Relaxed surfaces of NbIr (Pmma)

Miller indices refer to the conventional cell with roughly a = 13.8 Å, b = 2.9 Å, c = 4.9 Å. A slab's termination, or an adsorbate's site, needn't be the most stable one. Unless it was free, the lattice is the bulk crystal's, which may come from another functional.

A (100) slab with H added as an adsorbate (HIr12Nb12), relaxed in RPBE with the first 16 atoms held:
25
Lattice="2.8844 4.8889 0 -2.8844 4.8889 0 0 0 26.3646" pbc="T T F"
Nb 0 2.606 6.06
Nb 0 7.495 6.06
Ir -1.442 5.071 6.303
Ir 1.442 5.071 6.303
Ir -1.442 2.495 8.334
Ir 1.442 2.495 8.334
Nb 0 0.054 8.552
Nb 0 4.943 8.552
Nb 0 3.208 10.793
Ir -1.442 5.695 10.778
Ir 1.442 5.695 10.778
Nb 0 8.097 10.793
Nb 0 1.681 13.071
Ir -1.442 4.083 13.087
Ir 1.442 4.083 13.087
Nb 0 6.57 13.071
Nb -0.004 4.814 15.311
Nb 0.004 9.703 15.31
Ir -1.442 7.29 15.501
Ir 1.442 7.254 15.508
Ir 1.442 4.4 17.618
Ir -1.442 4.508 17.558
Nb 0.008 2.085 17.756
Nb -0.008 6.974 17.756
H 1.441 5.771 18.774

A (100) slab with H added as an adsorbate (HIr12Nb12), relaxed in RPBE with the first 16 atoms held:
25
Lattice="2.8844 4.8889 0 -2.8844 4.8889 0 0 0 26.3646" pbc="T T F"
Nb 0 2.606 6.06
Nb 0 7.495 6.06
Ir -1.442 5.071 6.303
Ir 1.442 5.071 6.303
Ir -1.442 2.495 8.334
Ir 1.442 2.495 8.334
Nb 0 0.054 8.552
Nb 0 4.943 8.552
Nb 0 3.208 10.793
Ir -1.442 5.695 10.778
Ir 1.442 5.695 10.778
Nb 0 8.097 10.793
Nb 0 1.681 13.071
Ir -1.442 4.083 13.087
Ir 1.442 4.083 13.087
Nb 0 6.57 13.071
Nb 0 4.811 15.294
Nb 0 9.713 15.304
Ir -1.438 7.281 15.521
Ir 1.438 7.281 15.521
Ir -1.431 4.518 17.612
Ir 1.431 4.518 17.612
Nb 0 2.161 17.773
Nb 0 6.974 17.777
H 0 0.148 18.619
